Relaxed crystal structures

Co3GeO6 (R3), relaxed in r2SCAN:
{"group": "R3", "cell": {"a": 4.885, "c": 13.634}, "sites": [["Co", "3a", 0, 0, 0.14], ["Ge", "3a", 0, 0, 0.3415], ["Co", "3a", 0, 0, 0.6551], ["Co", "3a", 0, 0, 0.8542], ["O", "9b", 0.2988, -0.0159, 0.2524], ["O", "9b", 0.7004, 0.0181, 0.7414]]}

Co3O4 (Imma), relaxed in r2SCAN:
{"group": "Imma", "cell": {"a": 5.659, "b": 11.455, "c": 8.05}, "sites": [["Co", "4a", 0, 0, 0], ["Co", "4e", 0, 0.25, 0.9939], ["Co", "8g", 0.25, 0.1262, 0.25], ["Co", "8h", 0, 0.1215, 0.6269], ["O", "4e", 0, 0.25, 0.2333], ["O", "4e", 0, 0.25, 0.7659], ["O", "8h", 0, 0.0179, 0.2373], ["O", "16j", 0.2236, 0.1246, 0.0134]]}

Co3O4 (Cmmm), relaxed in r2SCAN:
{"group": "Cmmm", "cell": {"a": 5.743, "b": 16.081, "c": 5.655}, "sites": [["Co", "4g", 0.2509, 0, 0], ["Co", "8n", 0, 0.1237, 0.2507], ["Co", "4f", 0.25, 0.25, 0.5], ["Co", "4j", 0, 0.4249, 0.5], ["Co", "4i", 0, 0.3147, 0], ["O", "4k", 0, 0, 0.2195], ["O", "4l", 0, 0.5, 0.2277], ["O", "8p", 0.2218, 0.1178, 0], ["O", "8q", 0.2178, 0.1333, 0.5], ["O", "8n", 0, 0.2428, 0.2749]]}

Co3O4 (P63mc), relaxed in r2SCAN:
{"group": "P6_3mc", "cell": {"a": 5.659, "c": 9.333}, "sites": [["Co", "6c", 0.1707, 0.8293, 0.25], ["Co", "2b", "1/3", "2/3", 0.5193], ["Co", "2b", "1/3", "2/3", 0.9388], ["Co", "2a", 0, 0, 0.5309], ["O", "2a", 0, 0, 0.3386], ["O", "2b", "1/3", "2/3", 0.1472], ["O", "6c", 0.4804, 0.5196, 0.3764], ["O", "6c", 0.1672, 0.8328, 0.6359]]}

Co3O4 (Pmma), relaxed in r2SCAN:
{"group": "Pmma", "cell": {"a": 5.758, "b": 5.717, "c": 7.908}, "sites": [["Co", "2a", 0, 0, 0], ["Co", "2b", 0, 0.5, 0], ["Co", "4k", 0.25, 0.2493, 0.255], ["Co", "2d", 0, 0.5, 0.5], ["Co", "2e", 0.25, 0, 0.6279], ["O", "4k", 0.25, 0.2291, 0.013], ["O", "4i", 0.4704, 0, 0.2405], ["O", "4j", 0.4664, 0.5, 0.2562], ["O", "4k", 0.25, 0.2794, 0.4912]]}

CoGeO3 (R-3), relaxed in r2SCAN:
{"group": "R-3", "cell": {"a": 4.957, "c": 13.844}, "sites": [["Co", "6c", 0, 0, 0.361], ["Ge", "6c", 0, 0, 0.1546], ["O", "18f", 0.3169, 0.0252, 0.2429]]}
